Relaxed structures from a DFT study of these cases:
- tetrakis(dimethylamido)hafnium adsorbed on a full inhibitor layer of CF3COOH (bound by CF3COOH + NH2* → C2O2F3* + NH3; 3.4 per nm²) on amorphous Si3N4 with 4.3 NH2 and 4.3 NH per nm²
- the reaction N-H* + Hf(NMe2)4 → N-Hf(NMe2)3* + HNMe2 (Hf(NMe2)4 = tetrakis(dimethylamido)hafnium) at a full inhibitor layer of CF3COOH (bound by CF3COOH + NH2* → C2O2F3* + NH3; 3.4 per nm²) on amorphous Si3N4 with 4.3 NH2 and 4.3 NH per nm²
- the reaction [C2F3O2]* + Hf(NMe2)4 → NMe2* + [C2F3O2]Hf(NMe2)3 (Hf(NMe2)4 = tetrakis(dimethylamido)hafnium) at a full inhibitor layer of CF3COOH (bound by CF3COOH + NH2* → C2O2F3* + NH3; 3.4 per nm²) on amorphous Si3N4 with 4.3 NH2 and 4.3 NH per nm²
- tetrakis(dimethylamido)hafnium adsorbed on a full inhibitor layer of CF3COOH (bound by CF3COOH + NH2* → C2O2F3* + NH3; 3.4 per nm²), less one molecule per cell, on amorphous Si3N4 with 4.3 NH2 and 4.3 NH per nm²
- the reaction N-H* + Hf(NMe2)4 → N-Hf(NMe2)3* + HNMe2 (Hf(NMe2)4 = tetrakis(dimethylamido)hafnium) at a full inhibitor layer of CF3COOH (bound by CF3COOH + NH2* → C2O2F3* + NH3; 3.4 per nm²), less one molecule per cell, on amorphous Si3N4 with 4.3 NH2 and 4.3 NH per nm²
- the reaction [C2F3O2]* + Hf(NMe2)4 → NMe2* + [C2F3O2]Hf(NMe2)3 (Hf(NMe2)4 = tetrakis(dimethylamido)hafnium) at a full inhibitor layer of CF3COOH (bound by CF3COOH + NH2* → C2O2F3* + NH3; 3.4 per nm²), less one molecule per cell, on amorphous Si3N4 with 4.3 NH2 and 4.3 NH per nm²

They can include metastable forms and reference structures, such as a clean host or a free molecule. Learned potentials proposed many of the starting structures, and made any amorphous part.

A slab (C8F12H20N42O8Si31), relaxed in r2SCAN+rVV10 with the first 39 atoms held:
121
Lattice="10.7284 0 0 0.5929 10.8538 0 0 0 25" pbc="T T F"
H 2.188 4.547 6
H 5.754 2.33 6.18
H 10.494 4.261 6.169
H 3.997 7.335 6.398
H 6.981 8.052 6.418
H 3.483 2.948 6.589
H 6.258 10.457 6.727
H 5.228 4.859 6.786
Si 1.007 4.577 6.898
H 1.956 8.568 7.009
H 10.335 1.802 7.179
N 3.734 6.919 7.282
Si 5.192 1.868 7.478
N 3.711 2.662 7.536
N 8.811 6.255 7.483
H 2.967 10.382 7.474
N 5.474 0.144 7.553
H 8.732 0.884 7.606
H 11.187 8.916 7.608
N 0.959 6.191 7.706
Si 7.428 7.49 7.714
N 8.138 0.096 7.828
Si 4.791 5.75 7.882
Si 2.231 7.385 7.867
N 10.335 8.554 8.019
N 1.193 3.546 8.275
Si 10.277 6.88 8.401
N 3.258 10.443 8.433
Si 10.619 2.415 8.501
N 6.178 6.616 8.522
Si 6.697 0.455 8.707
N 6.376 2.136 8.839
Si 2.889 3.427 8.774
Si 9.291 9.658 8.783
Si 8.696 4.95 8.914
N 7.897 8.588 8.904
N 9.094 3.269 8.985
N 3.942 4.813 9.137
N 2.371 7.853 9.543
Si 2.26 0.796 9.613
N 0.54 1.141 9.564
Si 3.479 9.263 9.639
Si 7.495 3.032 9.835
N 9.801 5.959 9.785
N 7.27 4.74 9.885
N 3.087 2.263 9.988
N 4.976 8.645 10.038
Si 6.636 8.917 10.037
Si 6.419 6.198 10.213
N 7.105 10.529 10.345
N 9.643 10.517 10.316
Si 3.933 5.093 10.828
N 3.41 10.565 10.809
Si 10.524 0.259 10.899
Si 1.956 7.078 11.108
N 7.047 7.583 11.076
N 5.007 6.294 11.236
N 2.299 5.344 11.27
Si 10.027 5.752 11.45
N 7.762 2.458 11.46
Si 8.428 10.322 11.515
Si 3.668 2.451 11.605
N 4.659 3.796 11.638
Si 4.688 7.942 11.647
N 0.959 9.675 11.615
N 10.52 4.112 11.81
N 11.101 7.056 11.752
N 4.743 1.256 12.18
N 3.023 7.995 12.152
N 10.478 1.36 12.268
Si 9.417 2.776 12.316
Si 1.439 4.222 12.287
Si 4.369 10.702 12.261
Si 10.633 8.571 12.446
N 8.949 8.847 12.374
Si 6.441 1.716 12.474
N 2.211 2.694 12.533
N 8.706 5.999 12.5
Si 7.935 7.483 12.494
H 4.884 4.113 12.58
N 5.267 9.277 12.623
N 7.389 0.377 12.897
Si 2.124 9.361 12.865
Si 1.278 1.383 13.175
H 8.597 5.323 13.255
N 2.931 10.839 13.313
H 5.455 9.138 13.609
H 7.824 10.68 13.73
O 6.265 2.733 13.828
N 9.034 3.305 13.892
O 1.363 4.867 13.879
O 6.965 7.541 13.876
N 0.845 8.815 13.881
O 3.589 5.17 14.114
H 9.805 3.71 14.409
H 8.485 2.744 14.522
C 2.468 5.16 14.546
O 0.76 1.72 14.741
H 0.909 8.206 14.682
C 5.871 2.21 14.99
C 7.296 7.159 15.111
O 5.538 1.075 15.185
O 8.294 6.6 15.456
O 2.677 2.51 15.648
F 4.971 7.394 15.608
C 1.552 2.106 15.734
F 5.817 4.485 15.748
C 2.164 5.568 16.007
C 6.041 3.23 16.139
F 1.97 6.906 16.051
C 6.199 7.632 16.092
F 6.324 8.966 16.236
F 7.33 3.15 16.545
F 1.053 4.985 16.469
F 3.175 5.274 16.806
F 10.321 2.519 17.017
C 0.81 1.958 17.082
F 5.261 2.943 17.163
F 6.319 7.058 17.275
F 0.654 0.656 17.36
F 1.492 2.527 18.064

A slab (C16F12H44HfN46O8Si31), relaxed in r2SCAN+rVV10 with the first 39 atoms held:
158
Lattice="10.7284 0 0 0.5929 10.8538 0 0 0 30" pbc="T T F"
H 2.188 4.547 6
H 5.754 2.33 6.18
H 10.494 4.261 6.169
H 3.997 7.335 6.398
H 6.981 8.052 6.418
H 3.483 2.948 6.589
H 6.258 10.457 6.727
H 5.228 4.859 6.786
Si 1.007 4.577 6.898
H 1.956 8.568 7.009
H 10.335 1.802 7.178
N 3.734 6.919 7.282
Si 5.192 1.868 7.478
N 3.711 2.662 7.536
N 8.811 6.255 7.483
H 2.967 10.382 7.474
N 5.474 0.144 7.553
H 8.732 0.884 7.606
H 11.187 8.916 7.608
N 0.959 6.191 7.706
Si 7.428 7.49 7.714
N 8.138 0.096 7.828
Si 4.791 5.75 7.882
Si 2.231 7.385 7.867
N 10.335 8.554 8.019
N 1.193 3.546 8.275
Si 10.277 6.88 8.401
N 3.258 10.443 8.433
Si 10.619 2.415 8.501
N 6.178 6.616 8.522
Si 6.697 0.455 8.707
N 6.376 2.136 8.839
Si 2.889 3.427 8.774
Si 9.291 9.658 8.783
Si 8.696 4.95 8.914
N 7.897 8.588 8.904
N 9.094 3.269 8.985
N 3.942 4.813 9.137
N 2.371 7.853 9.543
Si 2.257 0.796 9.616
N 0.537 1.144 9.569
Si 3.48 9.263 9.638
Si 7.492 3.033 9.833
N 9.802 5.959 9.783
N 7.271 4.739 9.886
N 3.081 2.265 9.992
N 4.978 8.642 10.037
Si 6.637 8.916 10.038
Si 6.42 6.197 10.213
N 7.106 10.529 10.346
N 9.645 10.519 10.317
Si 3.935 5.09 10.829
N 3.414 10.563 10.806
Si 10.522 0.271 10.912
Si 1.961 7.076 11.108
N 7.053 7.58 11.074
N 5.01 6.292 11.24
N 2.306 5.342 11.279
Si 10.035 5.75 11.446
N 7.75 2.456 11.459
Si 8.431 10.321 11.513
Si 3.658 2.451 11.611
N 4.659 3.793 11.64
Si 4.687 7.942 11.645
N 0.96 9.684 11.619
N 11.104 7.059 11.744
N 10.525 4.106 11.794
N 4.738 1.254 12.177
N 3.024 7.993 12.156
N 10.462 1.366 12.28
Si 9.411 2.783 12.311
Si 1.438 4.214 12.289
Si 4.36 10.698 12.262
Si 10.638 8.572 12.44
N 8.952 8.848 12.375
Si 6.433 1.703 12.455
N 8.719 6 12.501
Si 7.945 7.478 12.488
N 2.221 2.697 12.56
H 4.883 4.113 12.579
N 5.275 9.275 12.617
N 7.381 0.371 12.899
Si 2.129 9.369 12.865
Si 1.255 1.406 13.249
H 8.631 5.316 13.256
N 2.94 10.833 13.315
H 5.449 9.137 13.606
H 7.776 10.652 13.709
O 6.252 2.708 13.835
N 8.993 3.367 13.862
O 1.329 4.925 13.853
O 6.981 7.545 13.879
N 0.845 8.813 13.88
O 3.55 5.071 14.229
H 8.288 2.923 14.424
H 9.805 3.564 14.439
C 2.399 5.173 14.572
H 0.92 8.181 14.662
H 9.691 0.856 14.847
N 0.814 1.855 14.835
C 5.796 2.194 14.969
C 7.261 7.083 15.095
O 5.415 1.069 15.157
H 2.711 2.701 15.186
O 8.193 6.416 15.432
C 10.486 1.136 15.538
F 4.952 7.301 15.629
C 1.913 2.196 15.733
F 5.877 4.469 15.744
H 0.131 0.213 16.005
C 2.039 5.663 15.995
F 2.113 7.017 16.017
C 5.922 3.199 16.139
C 6.182 7.597 16.074
H 9.617 8.958 16.062
H 2.36 1.309 16.2
F 6.271 8.942 16.151
H 10.068 1.769 16.33
F 0.81 5.323 16.364
H 1.553 2.86 16.523
F 7.124 2.986 16.716
H 8.071 0.206 16.936
F 2.913 5.198 16.883
F 4.976 2.991 17.045
H 10.648 7.974 17.124
C 9.779 8.632 17.103
H 3.356 8.691 17.139
F 6.334 7.094 17.288
H 2.729 10.333 17.286
H 8.908 8.039 17.408
C 3.182 9.506 17.849
N 9.977 9.763 17.98
C 8.847 10.676 17.951
H 4.158 9.861 18.209
H 7.921 10.19 18.288
H 8.426 0.692 18.598
O 0.621 3.626 18.843
F 3.294 1.652 18.934
N 2.316 9.087 18.94
H 2.988 7.089 19.01
O 0.552 1.397 19.088
C 1.105 2.569 19.153
Hf 0.723 10.271 19.246
C 2.556 2.489 19.691
F 3.158 3.672 19.704
C 2.857 7.958 19.668
H 3.839 8.193 20.103
H 2.182 7.667 20.474
H 8.814 9.108 20.708
F 2.562 1.998 20.948
N 10.747 9.821 21.064
C 9.484 9.306 21.544
H 1.911 10.474 21.738
H 9.623 8.367 22.098
C 0.958 10.101 22.137
H 8.991 10.017 22.222
H 1.185 9.198 22.72
H 10.712 0.011 22.827

A slab (C8F9H26N43O6Si31), relaxed in r2SCAN+rVV10 with the first 39 atoms held:
123
Lattice="10.7284 0 0 0.5929 10.8538 0 0 0 30" pbc="T T F"
H 2.188 4.547 6
H 5.754 2.33 6.18
H 10.494 4.261 6.169
H 3.997 7.335 6.398
H 6.981 8.052 6.417
H 3.483 2.948 6.589
H 6.258 10.457 6.727
H 5.228 4.859 6.786
Si 1.007 4.577 6.898
H 1.956 8.568 7.009
H 10.335 1.802 7.178
N 3.734 6.919 7.282
Si 5.192 1.868 7.478
N 3.711 2.662 7.536
N 8.811 6.255 7.483
H 2.967 10.382 7.474
N 5.474 0.144 7.553
H 8.732 0.884 7.606
H 11.187 8.916 7.608
N 0.959 6.191 7.706
Si 7.428 7.49 7.714
N 8.138 0.096 7.828
Si 4.791 5.75 7.882
Si 2.231 7.385 7.867
N 10.335 8.554 8.019
N 1.193 3.546 8.275
Si 10.277 6.88 8.401
N 3.258 10.443 8.433
Si 10.619 2.415 8.501
N 6.178 6.616 8.522
Si 6.697 0.455 8.707
N 6.376 2.136 8.839
Si 2.889 3.427 8.774
Si 9.291 9.658 8.783
Si 8.696 4.95 8.914
N 7.897 8.588 8.904
N 9.094 3.269 8.985
N 3.942 4.813 9.137
N 2.371 7.853 9.543
Si 2.256 0.796 9.616
N 0.536 1.142 9.566
Si 3.48 9.263 9.638
Si 7.495 3.032 9.828
N 9.802 5.958 9.784
N 7.27 4.738 9.884
N 3.076 2.267 9.996
N 4.978 8.643 10.037
Si 6.637 8.916 10.037
Si 6.419 6.196 10.213
N 7.103 10.53 10.346
N 9.644 10.519 10.318
Si 3.934 5.09 10.827
N 3.413 10.564 10.806
Si 10.523 0.267 10.91
Si 1.959 7.077 11.111
N 7.05 7.58 11.074
N 5.009 6.29 11.238
N 2.307 5.343 11.284
N 7.761 2.45 11.447
Si 10.035 5.751 11.448
Si 8.429 10.327 11.515
Si 3.653 2.45 11.617
N 4.655 3.791 11.636
Si 4.689 7.941 11.644
N 0.962 9.679 11.617
N 11.101 7.061 11.746
N 10.531 4.111 11.805
N 4.738 1.255 12.183
N 3.025 7.991 12.157
N 10.467 1.363 12.277
Si 9.417 2.779 12.304
Si 1.445 4.216 12.301
Si 4.361 10.697 12.262
Si 6.433 1.716 12.447
Si 10.634 8.574 12.444
N 8.948 8.854 12.376
N 8.712 5.996 12.497
Si 7.945 7.481 12.486
N 2.219 2.694 12.574
H 4.89 4.113 12.572
N 5.275 9.273 12.621
N 7.378 0.384 12.903
Si 2.128 9.366 12.868
H 8.613 5.303 13.242
Si 1.254 1.397 13.258
N 2.944 10.828 13.315
H 5.404 9.123 13.616
H 7.771 10.664 13.712
O 6.282 2.783 13.772
N 9.011 3.35 13.868
O 1.362 4.938 13.864
O 6.974 7.523 13.878
N 0.842 8.818 13.881
O 3.581 4.966 14.289
H 8.36 2.834 14.435
H 9.847 3.52 14.421
C 2.43 5.147 14.598
H 0.892 8.202 14.677
H 9.684 0.772 14.784
N 0.79 1.807 14.851
C 5.827 2.381 14.949
C 7.476 7.45 15.106
O 5.369 1.307 15.225
H 2.696 2.608 15.274
O 8.614 7.236 15.41
C 10.444 1.067 15.509
F 6.21 4.684 15.55
C 1.878 2.098 15.784
F 5.178 7.344 15.788
H 0.09 0.155 15.99
C 6.075 3.451 16.041
C 2.074 5.704 15.998
F 2.213 7.048 15.985
C 6.384 7.8 16.142
H 2.291 1.184 16.229
F 6.306 9.149 16.197
H 9.978 1.692 16.279
F 0.82 5.426 16.356
H 1.515 2.74 16.593
F 7.235 3.128 16.655
F 5.106 3.442 16.944
F 2.902 5.219 16.917
F 6.686 7.341 17.345

A molecule (C8F3H18HfN3O2), relaxed in r2SCAN+rVV10:
35
C8F3H18HfN3O2
O 0.04 2.093 -0.149
C 0.459 3.227 0.333
O 0.424 4.305 -0.194
C 1.033 3.065 1.765
F 0.06 2.686 2.619
F 1.981 2.099 1.795
F 1.576 4.182 2.227
Hf -0.12 0.071 -0.237
C -2.99 -1.19 -0.778
N -1.837 -0.405 -1.158
C -1.991 0.225 -2.459
H -3.177 -1.998 -1.497
H -2.833 -1.643 0.202
H -3.9 -0.575 -0.732
H -1.106 0.826 -2.709
H -2.856 0.9 -2.486
H -2.115 -0.518 -3.258
C 2.712 -0.388 -0.742
N 1.403 -0.693 -1.295
C 1.479 -1.435 -2.533
H 2.62 0.176 0.195
H 3.314 0.22 -1.429
H 3.278 -1.302 -0.514
H 1.986 -2.399 -2.39
H 0.478 -1.636 -2.916
H 2.038 -0.882 -3.301
C -1.203 -0.311 2.436
N -0.116 -0.765 1.584
C 0.788 -1.663 2.268
H -1.852 0.395 1.9
H -1.837 -1.148 2.762
H -0.832 0.206 3.329
H 1.584 -1.984 1.596
H 1.247 -1.179 3.141
H 0.265 -2.56 2.625

A molecule (C8F3H18HfN3O2), relaxed in r2SCAN+rVV10:
35
C8F3H18HfN3O2
O 1.562 1.74 0.227
C 0.97 2.242 1.222
O -0.079 1.755 1.696
C 1.581 3.514 1.841
F 1.536 4.517 0.95
F 0.928 3.896 2.936
F 2.863 3.303 2.165
Hf 0.023 0.094 0.051
C -3.131 -0.377 -0.245
N -1.883 0.292 -0.528
C -2.039 1.46 -1.373
H -3.61 -0.736 -1.167
H -2.958 -1.237 0.402
H -3.844 0.293 0.255
H -1.064 1.939 -1.562
H -2.687 2.22 -0.915
H -2.455 1.204 -2.358
C 2.38 -0.682 -1.628
N 0.932 -0.58 -1.622
C 0.372 -0.915 -2.914
H 2.797 -0.428 -0.649
H 2.835 -0.001 -2.361
H 2.708 -1.702 -1.874
H 0.624 -1.945 -3.202
H -0.715 -0.83 -2.89
H 0.755 -0.255 -3.706
C -0.526 -1.372 2.58
N 0.187 -1.458 1.315
C 0.884 -2.718 1.172
H -1.062 -0.423 2.665
H -1.26 -2.183 2.677
H 0.16 -1.439 3.435
H 1.394 -2.763 0.21
H 1.63 -2.856 1.967
H 0.188 -3.566 1.228

A slab (C14F9H46HfN47O6Si31), relaxed in r2SCAN+rVV10 with the first 39 atoms held:
154
Lattice="10.7284 0 0 0.5929 10.8538 0 0 0 30" pbc="T T F"
H 2.188 4.547 6
H 5.754 2.33 6.18
H 10.494 4.261 6.169
H 3.997 7.335 6.398
H 6.981 8.052 6.418
H 3.483 2.948 6.589
H 6.258 10.457 6.727
H 5.228 4.859 6.786
Si 1.007 4.577 6.898
H 1.956 8.568 7.009
H 10.335 1.802 7.178
N 3.734 6.919 7.282
Si 5.192 1.868 7.478
N 3.711 2.662 7.536
N 8.811 6.255 7.483
H 2.967 10.382 7.474
N 5.474 0.144 7.553
H 8.732 0.884 7.606
H 11.187 8.916 7.608
N 0.959 6.191 7.706
Si 7.428 7.49 7.714
N 8.138 0.096 7.828
Si 4.791 5.75 7.882
Si 2.231 7.385 7.867
N 10.335 8.554 8.019
N 1.193 3.546 8.275
Si 10.277 6.88 8.401
N 3.258 10.443 8.433
Si 10.619 2.415 8.501
N 6.178 6.616 8.522
Si 6.697 0.455 8.707
N 6.376 2.136 8.839
Si 2.889 3.427 8.774
Si 9.291 9.658 8.783
Si 8.696 4.95 8.914
N 7.897 8.588 8.904
N 9.094 3.269 8.985
N 3.942 4.813 9.137
N 2.371 7.853 9.543
Si 2.261 0.796 9.611
N 0.539 1.136 9.558
Si 3.482 9.263 9.635
Si 7.498 3.026 9.849
N 9.801 5.959 9.792
N 7.274 4.739 9.892
N 3.083 2.258 9.989
N 4.977 8.639 10.03
Si 6.638 8.917 10.035
Si 6.419 6.194 10.211
N 7.098 10.529 10.341
N 9.64 10.517 10.316
Si 3.93 5.097 10.827
N 3.418 10.565 10.807
Si 10.524 0.255 10.891
Si 1.952 7.08 11.107
N 7.056 7.578 11.07
N 5.011 6.294 11.244
N 2.298 5.349 11.277
N 7.798 2.464 11.469
Si 10.027 5.754 11.46
Si 8.414 10.346 11.513
Si 3.684 2.446 11.603
N 4.656 3.792 11.586
Si 4.683 7.943 11.636
N 0.96 9.673 11.611
N 10.517 4.119 11.839
N 11.098 7.061 11.754
N 4.747 1.263 12.229
N 3.023 7.992 12.152
N 10.498 1.353 12.26
Si 9.426 2.758 12.307
Si 1.446 4.223 12.293
Si 4.38 10.709 12.253
Si 10.628 8.578 12.443
N 8.944 8.862 12.374
N 2.219 2.697 12.535
H 5.038 4.037 12.497
N 8.728 6.026 12.543
Si 7.935 7.5 12.49
Si 6.456 1.785 12.582
N 5.272 9.276 12.604
N 7.39 0.392 12.896
Si 2.128 9.36 12.856
Si 1.293 1.379 13.161
H 8.528 5.332 13.258
N 2.939 10.831 13.31
H 5.49 9.146 13.583
H 7.928 10.711 13.752
N 6.186 2.844 13.872
N 9.047 3.188 13.925
O 1.388 4.868 13.89
O 6.992 7.607 13.899
N 0.849 8.815 13.879
H 6.861 3.513 14.211
O 3.616 5.102 14.213
H 5.331 2.817 14.408
H 9.792 3.661 14.42
H 8.667 2.472 14.533
C 2.478 5.11 14.596
O 0.789 1.705 14.741
H 0.922 8.187 14.664
C 6.745 6.762 14.887
O 7.148 5.644 15.025
F 4.596 7.654 15.347
H 8.613 9.632 15.4
H 10.037 10.669 15.495
C 1.611 2.004 15.735
O 2.752 2.365 15.658
H 7.835 0.491 15.861
C 5.805 7.446 15.908
C 9.067 10.463 15.974
C 2.118 5.476 16.056
F 1.811 6.791 16.123
F 6.292 8.649 16.254
F 1.046 4.797 16.491
H 7.102 3.253 16.592
H 5.175 1.645 16.667
F 3.132 5.247 16.872
F 10.372 2.284 17.049
F 5.652 6.713 16.995
H 9.488 8.055 17.012
C 0.894 1.798 17.088
H 10.984 8.993 17.18
F 0.827 0.483 17.344
N 9.193 10.118 17.37
C 9.951 8.901 17.55
C 7.19 3.116 17.681
C 5.332 1.603 17.756
H 8.24 3.264 17.948
H 4.989 0.626 18.106
N 6.723 1.811 18.1
F 1.552 2.391 18.076
H 6.611 3.927 18.149
H 4.677 2.368 18.2
H 9.998 8.621 18.607
H 6.939 8.655 18.588
Hf 7.932 0.407 18.931
C 6.725 8.835 19.642
H 5.634 8.943 19.753
H 11.222 10.337 20.016
N 9.413 1.197 20.089
N 7.439 10.003 20.11
H 0.793 0.995 20.204
H 7.016 7.932 20.203
H 10.213 3.144 20.341
H 8.445 3.038 20.399
C 10.599 0.47 20.489
C 9.369 2.52 20.674
C 7.254 10.203 21.534
H 10.632 0.318 21.579
H 9.409 2.48 21.773
H 6.194 10.36 21.786
H 7.219 0.223 21.878
H 7.601 9.335 22.114

A slab (C14F9H46HfN47O6Si31), relaxed in r2SCAN+rVV10 with the first 39 atoms held:
154
Lattice="10.7284 0 0 0.5929 10.8538 0 0 0 30" pbc="T T F"
H 2.188 4.547 6
H 5.754 2.33 6.18
H 10.494 4.261 6.169
H 3.997 7.335 6.398
H 6.981 8.052 6.418
H 3.483 2.948 6.589
H 6.258 10.457 6.727
H 5.228 4.859 6.786
Si 1.007 4.577 6.898
H 1.956 8.568 7.009
H 10.335 1.802 7.178
N 3.734 6.919 7.282
Si 5.192 1.868 7.478
N 3.711 2.662 7.536
N 8.811 6.255 7.483
H 2.967 10.382 7.474
N 5.474 0.144 7.553
H 8.732 0.884 7.606
H 11.187 8.916 7.608
N 0.959 6.191 7.706
Si 7.428 7.49 7.714
N 8.138 0.096 7.828
Si 4.791 5.75 7.882
Si 2.231 7.385 7.867
N 10.335 8.554 8.019
N 1.193 3.546 8.275
Si 10.277 6.88 8.401
N 3.258 10.443 8.433
Si 10.619 2.415 8.501
N 6.178 6.616 8.522
Si 6.697 0.455 8.707
N 6.376 2.136 8.839
Si 2.889 3.427 8.774
Si 9.291 9.658 8.783
Si 8.696 4.95 8.914
N 7.897 8.588 8.904
N 9.094 3.269 8.985
N 3.942 4.813 9.137
N 2.371 7.853 9.543
Si 2.261 0.796 9.612
N 0.539 1.137 9.56
Si 3.481 9.263 9.635
Si 7.498 3.027 9.849
N 9.8 5.96 9.792
N 7.274 4.74 9.893
N 3.084 2.258 9.988
N 4.977 8.639 10.03
Si 6.637 8.917 10.034
Si 6.419 6.195 10.211
N 7.098 10.529 10.34
N 9.641 10.516 10.316
Si 3.931 5.096 10.827
N 3.416 10.564 10.808
Si 10.524 0.257 10.893
Si 1.952 7.08 11.106
N 7.053 7.579 11.072
N 5.011 6.294 11.244
N 2.298 5.349 11.276
N 7.798 2.467 11.47
Si 10.027 5.755 11.46
Si 8.415 10.343 11.51
Si 3.684 2.445 11.603
N 4.656 3.792 11.589
Si 4.682 7.943 11.636
N 0.959 9.675 11.614
N 10.517 4.12 11.837
N 11.098 7.061 11.754
N 4.747 1.26 12.226
N 3.022 7.993 12.152
N 10.496 1.354 12.265
Si 9.425 2.761 12.309
Si 1.446 4.223 12.291
Si 4.379 10.708 12.254
Si 10.629 8.577 12.444
N 8.945 8.86 12.373
N 2.218 2.698 12.533
H 5.035 4.036 12.502
N 8.73 6.028 12.545
Si 7.934 7.501 12.492
Si 6.457 1.781 12.578
N 5.271 9.274 12.606
N 7.39 0.388 12.889
Si 2.128 9.361 12.857
Si 1.293 1.381 13.163
H 8.512 5.322 13.242
N 2.938 10.832 13.311
H 5.489 9.142 13.585
H 7.929 10.71 13.746
N 6.183 2.826 13.877
N 9.051 3.204 13.924
O 1.385 4.865 13.889
O 7.002 7.616 13.912
N 0.849 8.813 13.881
H 6.844 3.503 14.225
O 3.61 5.128 14.219
H 5.331 2.775 14.414
H 9.803 3.671 14.414
H 8.653 2.506 14.54
C 2.471 5.115 14.598
H 0.931 8.172 14.656
O 0.804 1.708 14.75
O 7.072 5.595 14.941
C 6.727 6.739 14.865
F 4.64 7.717 15.423
H 8.574 9.792 15.428
O 2.798 2.326 15.629
H 7.944 0.704 15.67
C 1.658 1.966 15.729
H 10.08 10.672 15.69
C 5.848 7.415 15.944
C 9.022 10.632 15.991
C 2.1 5.455 16.061
F 1.731 6.754 16.137
F 6.407 8.566 16.348
H 5.702 3.488 16.515
F 1.064 4.723 16.498
F 3.127 5.269 16.873
F 5.678 6.628 16.991
C 0.994 1.7 17.098
F 10.481 2.2 17.154
H 7.91 4.345 17.238
F 0.918 0.368 17.279
H 5.049 2.027 17.279
H 8.934 8.336 17.41
N 8.847 10.457 17.409
C 5.618 2.942 17.465
H 10.492 9.147 17.676
C 9.412 9.211 17.881
N 6.924 2.647 18.025
F 1.71 2.22 18.086
H 5.018 3.576 18.137
C 7.706 3.857 18.202
H 8.66 3.632 18.681
Hf 7.386 0.817 18.793
H 7.175 4.593 18.827
H 4.921 9.293 18.915
H 6.631 8.846 18.974
H 9.282 9.107 18.965
H 10.433 0.281 19.491
C 5.863 9.45 19.463
N 6.244 10.844 19.487
H 3.675 0.725 19.674
H 4.941 1.861 20.141
C 4.659 0.804 20.16
N 8.706 1.139 20.31
C 10.104 0.789 20.399
H 10.74 1.678 20.536
H 5.717 9.051 20.478
H 10.304 0.118 21.249
H 4.529 0.51 21.213
H 7.166 2.019 21.444
C 8.227 1.759 21.528
H 8.774 2.688 21.751
H 8.333 1.096 22.4
